Relaxed structures from a DFT study of HCl adsorbed on fluorinated wurtzite ZnO(0001), with 5.6 bridging F per nm²

They can include metastable forms and reference structures, such as a clean host or a free molecule. Learned potentials proposed many of the starting structures, and made any amorphous part.

A slab (ClF6H7O48Zn48), relaxed in r2SCAN+rVV10 with the first 54 atoms held:
110
Lattice="11.174 0 0 -5.587 9.677 0 0 0 28" pbc="T T F"
H 0.863 1.576 5
H 6.45 1.576 5
H 0.863 4.802 5
H 6.45 4.801 5
H 0.863 8.027 5
H 6.45 8.027 5
O 0.86 1.577 5.964
O 6.447 1.577 5.964
O 3.672 3.197 5.997
O 9.259 3.197 5.997
O 0.86 4.803 5.964
O 6.447 4.803 5.964
O -1.915 6.423 5.997
O 3.672 6.423 5.997
O 0.86 8.028 5.964
O 6.447 8.029 5.964
O -1.915 9.648 5.997
O 3.672 9.649 5.997
Zn 4.475 1.585 6.592
Zn 10.062 1.585 6.592
Zn 1.898 3.19 6.626
Zn 7.486 3.19 6.626
Zn -1.112 4.81 6.592
Zn 4.475 4.81 6.592
Zn -3.688 6.416 6.626
Zn 1.899 6.416 6.626
Zn -1.112 8.036 6.592
Zn 4.475 8.036 6.592
Zn -3.688 9.642 6.626
Zn 1.898 9.642 6.626
O 4.606 1.587 8.586
O 10.193 1.587 8.586
O 1.752 3.179 8.559
O 7.339 3.179 8.559
O -0.981 4.812 8.586
O 4.606 4.812 8.586
O 1.752 6.405 8.559
O 7.339 6.405 8.559
O -0.981 8.038 8.586
O 4.606 8.038 8.586
O -3.836 9.63 8.559
O 1.752 9.63 8.559
Zn 3.638 3.2 9.166
Zn 9.225 3.2 9.166
Zn -1.949 6.425 9.166
Zn 3.638 6.425 9.166
Zn -1.949 9.651 9.166
Zn 3.638 9.651 9.166
Zn 0.864 1.565 9.272
Zn 6.451 1.565 9.272
Zn 0.864 4.791 9.272
Zn 6.451 4.79 9.272
Zn 0.864 8.016 9.272
Zn 6.451 8.016 9.272
O 3.63 3.19 11.121
O 9.191 3.173 11.123
O -1.962 6.381 11.134
O 3.584 6.443 11.132
O -2.008 9.651 11.149
O 3.587 9.659 11.144
O 0.881 1.575 11.248
O 6.454 1.573 11.204
O 0.87 4.822 11.23
O 6.468 4.807 11.202
O 0.866 8.012 11.221
O 6.484 8.029 11.248
Zn 4.572 1.575 11.747
Zn 4.564 4.826 11.674
Zn -1.041 8.025 11.694
Zn 4.559 8.046 11.689
Zn 10.139 1.589 11.755
Zn -1.032 4.758 11.768
Zn 1.814 3.219 11.868
Zn 7.372 3.182 11.911
Zn 7.401 6.384 11.897
Zn 1.742 9.641 11.91
Zn 1.781 6.421 11.967
Zn -3.804 9.647 11.968
O 4.549 4.884 13.596
O -1.115 8.004 13.623
O 4.578 8.105 13.643
O 10.164 1.546 13.713
O 4.568 1.568 13.682
O -1.062 4.66 13.71
O 7.347 3.211 13.836
O 1.905 3.27 13.838
O 7.446 6.357 13.894
O 1.711 9.616 13.884
O 1.819 6.437 13.97
O -3.839 9.654 14.057
Zn 3.588 9.651 14.2
Zn 3.79 3.235 14.276
Zn -1.826 6.337 14.296
Zn 3.735 6.473 14.317
Zn -1.861 9.642 14.343
Zn 0.811 1.734 14.392
Zn 6.371 7.916 14.383
Zn 9.227 3.099 14.532
Zn 6.306 4.777 14.487
Zn 0.652 8.027 14.549
Zn 0.732 4.796 14.558
Zn 6.351 1.608 14.676
F 5.278 3.308 15.642
F -0.267 6.395 15.632
F 5.379 6.519 15.596
F 0.059 3.136 15.677
F -0.307 9.566 15.671
F 4.174 9.501 16.241
H 9.259 0.625 16.533
Cl 8.165 2.091 16.46

A slab (ClF6H7O48Zn48), relaxed in r2SCAN+rVV10 with the first 54 atoms held:
110
Lattice="11.174 0 0 -5.587 9.677 0 0 0 28" pbc="T T F"
H 0.863 1.576 5
H 6.45 1.576 5
H 0.863 4.802 5
H 6.45 4.801 5
H 0.863 8.027 5
H 6.45 8.027 5
O 0.86 1.577 5.964
O 6.447 1.577 5.964
O 3.672 3.197 5.997
O 9.259 3.197 5.997
O 0.86 4.803 5.964
O 6.447 4.803 5.964
O -1.915 6.423 5.997
O 3.672 6.423 5.997
O 0.86 8.028 5.964
O 6.447 8.029 5.964
O -1.915 9.648 5.997
O 3.672 9.649 5.997
Zn 4.475 1.585 6.592
Zn 10.062 1.585 6.592
Zn 1.898 3.19 6.626
Zn 7.486 3.19 6.626
Zn -1.112 4.81 6.592
Zn 4.475 4.81 6.592
Zn -3.688 6.416 6.626
Zn 1.899 6.416 6.626
Zn -1.112 8.036 6.592
Zn 4.475 8.036 6.592
Zn -3.688 9.642 6.626
Zn 1.898 9.642 6.626
O 4.606 1.587 8.586
O 10.193 1.587 8.586
O 1.752 3.179 8.559
O 7.339 3.179 8.559
O -0.981 4.812 8.586
O 4.606 4.812 8.586
O 1.752 6.405 8.559
O 7.339 6.405 8.559
O -0.981 8.038 8.586
O 4.606 8.038 8.586
O -3.836 9.63 8.559
O 1.752 9.63 8.559
Zn 3.638 3.2 9.166
Zn 9.225 3.2 9.166
Zn -1.949 6.425 9.166
Zn 3.638 6.425 9.166
Zn -1.949 9.651 9.166
Zn 3.638 9.651 9.166
Zn 0.864 1.565 9.272
Zn 6.451 1.565 9.272
Zn 0.864 4.791 9.272
Zn 6.451 4.79 9.272
Zn 0.864 8.016 9.272
Zn 6.451 8.016 9.272
O 3.603 3.193 11.114
O -1.985 6.39 11.143
O 3.581 6.433 11.125
O -2.006 9.629 11.126
O 3.602 9.672 11.143
O 6.458 1.548 11.216
O 0.877 1.561 11.228
O 9.181 3.192 11.151
O 0.876 4.814 11.228
O 6.459 4.827 11.215
O 0.892 8.034 11.23
O 6.479 8.018 11.231
Zn 4.547 1.568 11.68
Zn 4.547 4.817 11.68
Zn -1.026 8.021 11.678
Zn 4.561 8.041 11.678
Zn 10.158 1.59 11.754
Zn -1.016 4.795 11.754
Zn 1.787 3.188 11.899
Zn 7.325 3.187 11.867
Zn 1.782 6.42 11.952
Zn 7.382 6.414 11.965
Zn -3.805 9.632 11.952
Zn 1.796 9.638 11.965
O 4.506 1.56 13.605
O 4.506 4.823 13.605
O -1.048 8.006 13.605
O 4.539 8.053 13.605
O 10.17 1.645 13.72
O -1.004 4.737 13.72
O 7.263 3.189 13.843
O 1.817 3.19 13.853
O 1.807 6.436 13.96
O 7.418 6.396 13.969
O -3.779 9.62 13.96
O 1.832 9.659 13.969
Zn 9.136 3.192 14.19
Zn 3.711 3.191 14.278
Zn -1.84 6.394 14.338
Zn 3.721 6.445 14.292
Zn -1.866 9.615 14.292
Zn 3.748 9.666 14.339
Zn 6.251 1.573 14.528
Zn 6.25 4.807 14.528
Zn 0.696 8.046 14.549
Zn 0.787 1.564 14.576
Zn 0.788 4.815 14.574
Zn 6.282 8.011 14.55
F 5.281 3.192 15.614
F 5.306 6.422 15.621
F -0.28 9.638 15.621
F -0.28 6.475 15.655
F 5.307 9.582 15.656
F 8.967 3.175 16.3
Cl 0.586 3.187 16.46
H -1.256 3.177 16.554

A slab (ClF6H7O48Zn48), relaxed in r2SCAN+rVV10 with the first 54 atoms held:
110
Lattice="11.174 0 0 -5.587 9.677 0 0 0 28" pbc="T T F"
H 0.863 1.576 5
H 6.45 1.576 5
H 0.863 4.802 5
H 6.45 4.801 5
H 0.863 8.027 5
H 6.45 8.027 5
O 0.86 1.577 5.964
O 6.447 1.577 5.964
O 3.672 3.197 5.997
O 9.259 3.197 5.997
O 0.86 4.803 5.964
O 6.447 4.803 5.964
O -1.915 6.423 5.997
O 3.672 6.423 5.997
O 0.86 8.028 5.964
O 6.447 8.029 5.964
O -1.915 9.648 5.997
O 3.672 9.649 5.997
Zn 4.475 1.585 6.592
Zn 10.062 1.585 6.592
Zn 1.898 3.19 6.626
Zn 7.486 3.19 6.626
Zn -1.112 4.81 6.592
Zn 4.475 4.81 6.592
Zn -3.688 6.416 6.626
Zn 1.899 6.416 6.626
Zn -1.112 8.036 6.592
Zn 4.475 8.036 6.592
Zn -3.688 9.642 6.626
Zn 1.898 9.642 6.626
O 4.606 1.587 8.586
O 10.193 1.587 8.586
O 1.752 3.179 8.559
O 7.339 3.179 8.559
O -0.981 4.812 8.586
O 4.606 4.812 8.586
O 1.752 6.405 8.559
O 7.339 6.405 8.559
O -0.981 8.038 8.586
O 4.606 8.038 8.586
O -3.836 9.63 8.559
O 1.752 9.63 8.559
Zn 3.638 3.2 9.166
Zn 9.225 3.2 9.166
Zn -1.949 6.425 9.166
Zn 3.638 6.425 9.166
Zn -1.949 9.651 9.166
Zn 3.638 9.651 9.166
Zn 0.864 1.565 9.272
Zn 6.451 1.565 9.272
Zn 0.864 4.791 9.272
Zn 6.451 4.79 9.272
Zn 0.864 8.016 9.272
Zn 6.451 8.016 9.272
O 3.601 3.194 11.113
O 9.197 3.166 11.146
O -1.986 6.428 11.129
O 3.595 6.431 11.144
O -2.007 9.648 11.118
O 0.894 1.591 11.225
O 6.447 1.597 11.216
O 0.888 4.831 11.215
O 6.477 4.772 11.224
O 0.843 8.01 11.226
O 6.468 7.994 11.226
O 3.613 9.65 11.175
Zn 4.533 1.576 11.721
Zn -1.024 4.809 11.674
Zn 4.561 4.797 11.692
Zn 4.581 8.013 11.728
Zn 10.191 1.595 11.753
Zn -1.065 8.054 11.753
Zn 1.727 9.641 11.848
Zn 1.801 3.223 11.908
Zn 7.384 6.377 11.922
Zn -3.808 9.629 11.93
Zn 7.385 3.174 11.964
Zn 1.785 6.427 11.963
O 4.501 1.567 13.64
O -1.044 4.806 13.597
O 4.532 4.783 13.612
O -1.148 8.102 13.688
O 4.581 8.056 13.715
O 10.248 1.53 13.75
O 1.746 9.646 13.836
O 1.825 3.32 13.873
O 7.415 6.298 13.916
O -3.89 9.587 13.877
O 7.45 3.128 13.958
O 1.819 6.487 13.962
Zn 3.615 9.654 13.988
Zn -1.815 3.188 14.337
Zn -1.858 6.413 14.3
Zn 3.729 6.394 14.33
Zn 3.713 3.181 14.368
Zn 3.622 0.038 14.477
Zn 6.264 1.564 14.535
Zn 0.902 1.693 14.549
Zn 6.285 4.732 14.542
Zn 0.702 4.862 14.533
Zn 6.396 7.891 14.475
Zn 0.649 8.063 14.543
F 5.368 3.195 15.634
F -0.262 3.282 15.643
F 5.293 6.32 15.621
F -0.279 6.418 15.626
F -0.124 9.643 15.662
Cl 2.488 1.353 16.363
F -4.291 8.422 16.486
H -3.884 9.302 16.554

A slab (ClF6H7O48Zn48), relaxed in r2SCAN+rVV10 with the first 54 atoms held:
110
Lattice="11.174 0 0 -5.587 9.677 0 0 0 28" pbc="T T F"
H 0.863 1.576 5
H 6.45 1.576 5
H 0.863 4.802 5
H 6.45 4.801 5
H 0.863 8.027 5
H 6.45 8.027 5
O 0.86 1.577 5.964
O 6.447 1.577 5.964
O 3.672 3.197 5.997
O 9.259 3.197 5.997
O 0.86 4.803 5.964
O 6.447 4.803 5.964
O -1.915 6.423 5.997
O 3.672 6.423 5.997
O 0.86 8.028 5.964
O 6.447 8.029 5.964
O -1.915 9.648 5.997
O 3.672 9.649 5.997
Zn 4.475 1.585 6.592
Zn 10.062 1.585 6.592
Zn 1.898 3.19 6.626
Zn 7.486 3.19 6.626
Zn -1.112 4.81 6.592
Zn 4.475 4.81 6.592
Zn -3.688 6.416 6.626
Zn 1.899 6.416 6.626
Zn -1.112 8.036 6.592
Zn 4.475 8.036 6.592
Zn -3.688 9.642 6.626
Zn 1.898 9.642 6.626
O 4.606 1.587 8.586
O 10.193 1.587 8.586
O 1.752 3.179 8.559
O 7.339 3.179 8.559
O -0.981 4.812 8.586
O 4.606 4.812 8.586
O 1.752 6.405 8.559
O 7.339 6.405 8.559
O -0.981 8.038 8.586
O 4.606 8.038 8.586
O -3.836 9.63 8.559
O 1.752 9.63 8.559
Zn 3.638 3.2 9.166
Zn 9.225 3.2 9.166
Zn -1.949 6.425 9.166
Zn 3.638 6.425 9.166
Zn -1.949 9.651 9.166
Zn 3.638 9.651 9.166
Zn 0.864 1.565 9.272
Zn 6.451 1.565 9.272
Zn 0.864 4.791 9.272
Zn 6.451 4.79 9.272
Zn 0.864 8.016 9.272
Zn 6.451 8.016 9.272
O 3.597 3.215 11.112
O 9.206 3.191 11.148
O -1.944 6.377 11.136
O 3.618 6.434 11.118
O 3.582 9.617 11.149
O -2.01 9.665 11.148
O 0.886 1.558 11.238
O 6.421 1.608 11.224
O 0.899 4.83 11.214
O 6.481 4.782 11.21
O 0.848 8.051 11.2
O 6.466 8.001 11.258
Zn 10.142 1.559 11.683
Zn 4.566 4.814 11.711
Zn -1.048 8.036 11.691
Zn 4.52 1.619 11.767
Zn -0.978 4.778 11.78
Zn 4.552 8.01 11.779
Zn 1.8 3.213 11.897
Zn 7.381 3.183 11.939
Zn 7.415 6.365 11.891
Zn 1.805 6.461 11.896
Zn -3.809 9.618 11.946
Zn 1.729 9.664 11.884
O 10.144 1.477 13.635
O 4.608 4.851 13.615
O -1.133 8.047 13.619
O 4.389 1.68 13.701
O -0.876 4.7 13.741
O 1.831 6.636 13.828
O 4.547 8.031 13.752
O 7.257 0.053 13.864
O 1.754 3.205 13.855
O 7.447 3.161 13.924
O 7.522 6.297 13.877
O -3.87 9.571 14.031
Zn 3.544 9.598 14.172
Zn 0.787 1.617 14.333
Zn 9.336 3.129 14.321
Zn -1.752 6.343 14.301
Zn -1.906 9.673 14.323
Zn 6.385 7.821 14.384
Zn 6.2 1.637 14.54
Zn 3.655 3.366 14.488
Zn 6.342 4.758 14.527
Zn 3.702 6.355 14.495
Zn 0.65 8.103 14.503
Zn 0.975 4.975 14.563
F 5.544 6.443 15.649
F -0.194 6.471 15.627
F -0.326 9.656 15.634
F 5.432 3.211 15.662
F 2.75 4.89 15.663
F 9.363 0.143 16.281
Cl -0.434 2.636 16.311
H 9.826 0.989 16.442

A slab (ClF6H7O48Zn48), relaxed in r2SCAN+rVV10 with the first 54 atoms held:
110
Lattice="11.174 0 0 -5.587 9.677 0 0 0 28" pbc="T T F"
H 0.863 1.576 5
H 6.45 1.576 5
H 0.863 4.802 5
H 6.45 4.801 5
H 0.863 8.027 5
H 6.45 8.027 5
O 0.86 1.577 5.964
O 6.447 1.577 5.964
O 3.672 3.197 5.997
O 9.259 3.197 5.997
O 0.86 4.803 5.964
O 6.447 4.803 5.964
O -1.915 6.423 5.997
O 3.672 6.423 5.997
O 0.86 8.028 5.964
O 6.447 8.029 5.964
O -1.915 9.648 5.997
O 3.672 9.649 5.997
Zn 4.475 1.585 6.592
Zn 10.062 1.585 6.592
Zn 1.898 3.19 6.626
Zn 7.486 3.19 6.626
Zn -1.112 4.81 6.592
Zn 4.475 4.81 6.592
Zn -3.688 6.416 6.626
Zn 1.899 6.416 6.626
Zn -1.112 8.036 6.592
Zn 4.475 8.036 6.592
Zn -3.688 9.642 6.626
Zn 1.898 9.642 6.626
O 4.606 1.587 8.586
O 10.193 1.587 8.586
O 1.752 3.179 8.559
O 7.339 3.179 8.559
O -0.981 4.812 8.586
O 4.606 4.812 8.586
O 1.752 6.405 8.559
O 7.339 6.405 8.559
O -0.981 8.038 8.586
O 4.606 8.038 8.586
O -3.836 9.63 8.559
O 1.752 9.63 8.559
Zn 3.638 3.2 9.166
Zn 9.225 3.2 9.166
Zn -1.949 6.425 9.166
Zn 3.638 6.425 9.166
Zn -1.949 9.651 9.166
Zn 3.638 9.651 9.166
Zn 0.864 1.565 9.272
Zn 6.451 1.565 9.272
Zn 0.864 4.791 9.272
Zn 6.451 4.79 9.272
Zn 0.864 8.016 9.272
Zn 6.451 8.016 9.272
O 3.581 3.207 11.126
O 9.188 3.165 11.143
O -2.007 6.404 11.126
O 3.601 6.446 11.143
O -1.984 9.644 11.114
O 0.876 1.588 11.228
O 6.458 1.602 11.215
O 0.892 4.808 11.23
O 6.479 4.792 11.231
O 0.871 7.999 11.216
O 6.463 8.012 11.228
O 3.594 9.644 11.151
Zn 4.547 1.592 11.68
Zn -1.026 4.795 11.679
Zn 4.561 4.816 11.679
Zn -1.041 8.02 11.681
Zn 10.158 1.57 11.754
Zn 4.571 8.041 11.754
Zn -3.8 9.639 11.899
Zn 1.738 9.639 11.867
Zn 1.782 3.194 11.953
Zn 7.382 3.188 11.965
Zn 1.795 6.413 11.965
Zn 7.369 6.407 11.953
O 4.505 1.597 13.605
O -1.048 4.78 13.606
O 4.539 4.828 13.606
O -1.082 8.011 13.605
O 10.17 1.512 13.721
O 4.583 8.097 13.721
O 1.675 9.64 13.843
O -3.77 9.64 13.854
O 1.807 3.21 13.96
O 7.418 3.17 13.969
O 1.831 6.433 13.969
O 7.394 6.394 13.96
Zn 3.548 9.643 14.189
Zn 3.72 3.219 14.292
Zn 9.334 3.168 14.339
Zn -1.867 6.389 14.292
Zn 3.747 6.44 14.339
Zn -1.876 9.643 14.278
Zn 6.25 1.581 14.528
Zn 0.663 8.024 14.528
Zn 0.787 1.589 14.576
Zn 0.695 4.82 14.55
Zn 6.282 4.785 14.55
Zn 6.374 8.015 14.576
F 5.306 3.196 15.622
F -0.281 6.413 15.622
F -0.307 9.643 15.615
F -0.281 3.251 15.656
F 5.306 6.359 15.656
F 3.382 9.646 16.298
Cl -5 9.643 16.462
H 4.333 9.646 16.554

A slab (ClF6H7O48Zn48), relaxed in r2SCAN+rVV10 with the first 54 atoms held:
110
Lattice="11.174 0 0 -5.587 9.677 0 0 0 28" pbc="T T F"
H 0.863 1.576 5
H 6.45 1.576 5
H 0.863 4.802 5
H 6.45 4.801 5
H 0.863 8.027 5
H 6.45 8.027 5
O 0.86 1.577 5.964
O 6.447 1.577 5.964
O 3.672 3.197 5.997
O 9.259 3.197 5.997
O 0.86 4.803 5.964
O 6.447 4.803 5.964
O -1.915 6.423 5.997
O 3.672 6.423 5.997
O 0.86 8.028 5.964
O 6.447 8.029 5.964
O -1.915 9.648 5.997
O 3.672 9.649 5.997
Zn 4.475 1.585 6.592
Zn 10.062 1.585 6.592
Zn 1.898 3.19 6.626
Zn 7.486 3.19 6.626
Zn -1.112 4.81 6.592
Zn 4.475 4.81 6.592
Zn -3.688 6.416 6.626
Zn 1.899 6.416 6.626
Zn -1.112 8.036 6.592
Zn 4.475 8.036 6.592
Zn -3.688 9.642 6.626
Zn 1.898 9.642 6.626
O 4.606 1.587 8.586
O 10.193 1.587 8.586
O 1.752 3.179 8.559
O 7.339 3.179 8.559
O -0.981 4.812 8.586
O 4.606 4.812 8.586
O 1.752 6.405 8.559
O 7.339 6.405 8.559
O -0.981 8.038 8.586
O 4.606 8.038 8.586
O -3.836 9.63 8.559
O 1.752 9.63 8.559
Zn 3.638 3.2 9.166
Zn 9.225 3.2 9.166
Zn -1.949 6.425 9.166
Zn 3.638 6.425 9.166
Zn -1.949 9.651 9.166
Zn 3.638 9.651 9.166
Zn 0.864 1.565 9.272
Zn 6.451 1.565 9.272
Zn 0.864 4.791 9.272
Zn 6.451 4.79 9.272
Zn 0.864 8.016 9.272
Zn 6.451 8.016 9.272
O 3.589 3.178 11.131
O 9.169 3.186 11.135
O -1.985 6.439 11.123
O 3.604 6.379 11.149
O 3.61 9.627 11.127
O -1.988 9.666 11.127
O 0.867 1.558 11.21
O 6.485 1.575 11.235
O 0.865 4.832 11.21
O 0.885 8.016 11.229
O 6.475 8.05 11.222
O 6.454 4.807 11.255
Zn 4.569 1.581 11.731
Zn 10.145 1.574 11.711
Zn -1.04 4.81 11.681
Zn 4.565 8.008 11.687
Zn -1.029 8.06 11.712
Zn 4.542 4.763 11.763
Zn 1.747 3.193 11.868
Zn 7.383 6.444 11.898
Zn 1.802 9.622 11.914
Zn 7.37 3.191 11.952
Zn 1.79 6.412 11.96
Zn -3.784 9.658 11.961
O 10.111 1.564 13.643
O -1.115 4.817 13.606
O 4.556 7.95 13.621
O -1.067 8.102 13.637
O 4.621 1.619 13.665
O 4.52 4.649 13.736
O 1.666 3.229 13.812
O 1.827 0 13.941
O 7.412 6.485 13.9
O 1.867 9.589 13.908
O 7.358 3.222 13.99
O 1.824 6.405 13.963
Zn 3.525 3.092 14.337
Zn 9.302 3.186 14.313
Zn 3.737 6.345 14.329
Zn -1.853 6.466 14.276
Zn 3.768 9.59 14.29
Zn 3.733 0.044 14.447
Zn 6.35 4.9 14.398
Zn 6.399 1.482 14.455
Zn 0.651 4.808 14.515
Zn 0.703 8.006 14.539
Zn 6.317 8.076 14.507
Zn 0.714 1.6 14.588
F -0.308 3.203 15.637
F 5.366 6.304 15.618
F -0.284 6.394 15.614
F 5.324 9.579 15.63
F -0.157 9.54 15.651
F 5.925 2.503 16.333
Cl 3.081 2.009 16.374
H 5.017 2.231 16.54

A slab (ClF6H7O48Zn48), relaxed in r2SCAN+rVV10 with the first 54 atoms held:
110
Lattice="11.174 0 0 -5.587 9.677 0 0 0 28" pbc="T T F"
H 0.863 1.576 5
H 6.45 1.576 5
H 0.863 4.802 5
H 6.45 4.801 5
H 0.863 8.027 5
H 6.45 8.027 5
O 0.86 1.577 5.964
O 6.447 1.577 5.964
O 3.672 3.197 5.997
O 9.259 3.197 5.997
O 0.86 4.803 5.964
O 6.447 4.803 5.964
O -1.915 6.423 5.997
O 3.672 6.423 5.997
O 0.86 8.028 5.964
O 6.447 8.029 5.964
O -1.915 9.648 5.997
O 3.672 9.649 5.997
Zn 4.475 1.585 6.592
Zn 10.062 1.585 6.592
Zn 1.898 3.19 6.626
Zn 7.486 3.19 6.626
Zn -1.112 4.81 6.592
Zn 4.475 4.81 6.592
Zn -3.688 6.416 6.626
Zn 1.899 6.416 6.626
Zn -1.112 8.036 6.592
Zn 4.475 8.036 6.592
Zn -3.688 9.642 6.626
Zn 1.898 9.642 6.626
O 4.606 1.587 8.586
O 10.193 1.587 8.586
O 1.752 3.179 8.559
O 7.339 3.179 8.559
O -0.981 4.812 8.586
O 4.606 4.812 8.586
O 1.752 6.405 8.559
O 7.339 6.405 8.559
O -0.981 8.038 8.586
O 4.606 8.038 8.586
O -3.836 9.63 8.559
O 1.752 9.63 8.559
Zn 3.638 3.2 9.166
Zn 9.225 3.2 9.166
Zn -1.949 6.425 9.166
Zn 3.638 6.425 9.166
Zn -1.949 9.651 9.166
Zn 3.638 9.651 9.166
Zn 0.864 1.565 9.272
Zn 6.451 1.565 9.272
Zn 0.864 4.791 9.272
Zn 6.451 4.79 9.272
Zn 0.864 8.016 9.272
Zn 6.451 8.016 9.272
O 3.604 3.153 11.149
O 9.188 3.214 11.123
O -1.988 6.441 11.127
O 3.609 6.401 11.127
O -1.999 9.63 11.131
O 3.582 9.637 11.134
O 0.864 1.607 11.21
O 0.884 4.791 11.228
O 6.475 4.824 11.222
O 0.897 8.026 11.235
O 6.454 8.009 11.21
O 6.453 1.582 11.255
Zn 10.133 1.584 11.681
Zn -1.029 4.834 11.711
Zn 4.565 4.782 11.687
Zn -1.018 8.032 11.731
Zn 4.558 8.025 11.711
Zn 4.541 1.538 11.763
Zn 7.382 3.218 11.898
Zn 1.801 6.396 11.914
Zn -3.841 9.645 11.868
Zn 1.79 3.187 11.96
Zn 7.39 6.432 11.962
Zn 1.783 9.642 11.952
O 10.059 1.592 13.606
O 4.555 4.726 13.621
O -1.067 4.876 13.637
O 4.523 8.016 13.642
O 4.519 1.425 13.736
O -0.968 8.072 13.665
O 1.665 0.004 13.812
O 7.412 3.26 13.9
O 1.866 6.365 13.909
O 7.413 6.452 13.942
O 1.824 3.18 13.963
O 1.771 9.673 13.99
Zn 3.737 3.121 14.329
Zn -1.853 3.241 14.276
Zn 3.767 6.365 14.29
Zn -2.063 9.545 14.338
Zn 3.714 9.637 14.313
Zn 6.35 1.674 14.398
Zn -1.854 6.496 14.445
Zn 0.651 1.582 14.515
Zn 0.703 4.781 14.539
Zn 6.316 4.85 14.508
Zn 0.811 7.934 14.456
Zn 6.3 8.053 14.588
F 5.366 3.08 15.618
F -0.285 3.169 15.614
F 5.323 6.355 15.63
F 5.278 9.655 15.637
F -0.159 6.318 15.65
F 0.338 8.961 16.332
Cl -2.504 8.473 16.378
H -0.572 8.693 16.54

A slab (ClF6H7O48Zn48), relaxed in r2SCAN+rVV10 with the first 54 atoms held:
110
Lattice="11.174 0 0 -5.587 9.677 0 0 0 28" pbc="T T F"
H 0.863 1.576 5
H 6.45 1.576 5
H 0.863 4.802 5
H 6.45 4.801 5
H 0.863 8.027 5
H 6.45 8.027 5
O 0.86 1.577 5.964
O 6.447 1.577 5.964
O 3.672 3.197 5.997
O 9.259 3.197 5.997
O 0.86 4.803 5.964
O 6.447 4.803 5.964
O -1.915 6.423 5.997
O 3.672 6.423 5.997
O 0.86 8.028 5.964
O 6.447 8.029 5.964
O -1.915 9.648 5.997
O 3.672 9.649 5.997
Zn 4.475 1.585 6.592
Zn 10.062 1.585 6.592
Zn 1.898 3.19 6.626
Zn 7.486 3.19 6.626
Zn -1.112 4.81 6.592
Zn 4.475 4.81 6.592
Zn -3.688 6.416 6.626
Zn 1.899 6.416 6.626
Zn -1.112 8.036 6.592
Zn 4.475 8.036 6.592
Zn -3.688 9.642 6.626
Zn 1.898 9.642 6.626
O 4.606 1.587 8.586
O 10.193 1.587 8.586
O 1.752 3.179 8.559
O 7.339 3.179 8.559
O -0.981 4.812 8.586
O 4.606 4.812 8.586
O 1.752 6.405 8.559
O 7.339 6.405 8.559
O -0.981 8.038 8.586
O 4.606 8.038 8.586
O -3.836 9.63 8.559
O 1.752 9.63 8.559
Zn 3.638 3.2 9.166
Zn 9.225 3.2 9.166
Zn -1.949 6.425 9.166
Zn 3.638 6.425 9.166
Zn -1.949 9.651 9.166
Zn 3.638 9.651 9.166
Zn 0.864 1.565 9.272
Zn 6.451 1.565 9.272
Zn 0.864 4.791 9.272
Zn 6.451 4.79 9.272
Zn 0.864 8.016 9.272
Zn 6.451 8.016 9.272
O 3.603 3.174 11.123
O 9.215 3.191 11.121
O -2.005 6.444 11.132
O 3.624 6.382 11.134
O -2.001 9.66 11.144
O 3.577 9.651 11.149
O 0.866 1.575 11.203
O 6.466 1.576 11.248
O 0.879 4.807 11.202
O 6.455 4.822 11.23
O 0.896 8.029 11.247
O 6.452 8.012 11.221
Zn 10.157 1.576 11.746
Zn -1.025 4.827 11.674
Zn -1.029 8.047 11.689
Zn 4.545 8.025 11.694
Zn 4.55 1.59 11.757
Zn 4.553 4.759 11.769
Zn 1.783 3.182 11.911
Zn 7.4 3.22 11.867
Zn 1.812 6.385 11.897
Zn -3.847 9.642 11.909
Zn 7.366 6.422 11.967
Zn 1.782 9.648 11.968
O -1.04 4.885 13.596
O 4.47 8.005 13.624
O -1.01 8.106 13.643
O 4.574 1.547 13.715
O 10.152 1.569 13.681
O 4.522 4.661 13.711
O 1.758 3.212 13.836
O 7.49 3.271 13.837
O 1.858 6.357 13.893
O -3.881 9.618 13.883
O 7.404 6.439 13.97
O 1.745 9.655 14.057
Zn -2.002 9.65 14.198
Zn -1.8 3.236 14.276
Zn 3.759 6.338 14.296
Zn -1.853 6.474 14.317
Zn 3.724 9.643 14.342
Zn 6.395 1.736 14.392
Zn 0.783 7.916 14.381
Zn 3.638 3.1 14.534
Zn 0.717 4.778 14.488
Zn 6.238 8.029 14.549
Zn 6.317 4.798 14.558
Zn 0.76 1.61 14.675
F -0.313 3.308 15.641
F 5.318 6.396 15.632
F -0.209 6.518 15.596
F 5.646 3.139 15.677
F 5.278 9.569 15.671
F -1.466 9.485 16.246
H 3.627 0.618 16.534
Cl 2.572 2.104 16.464
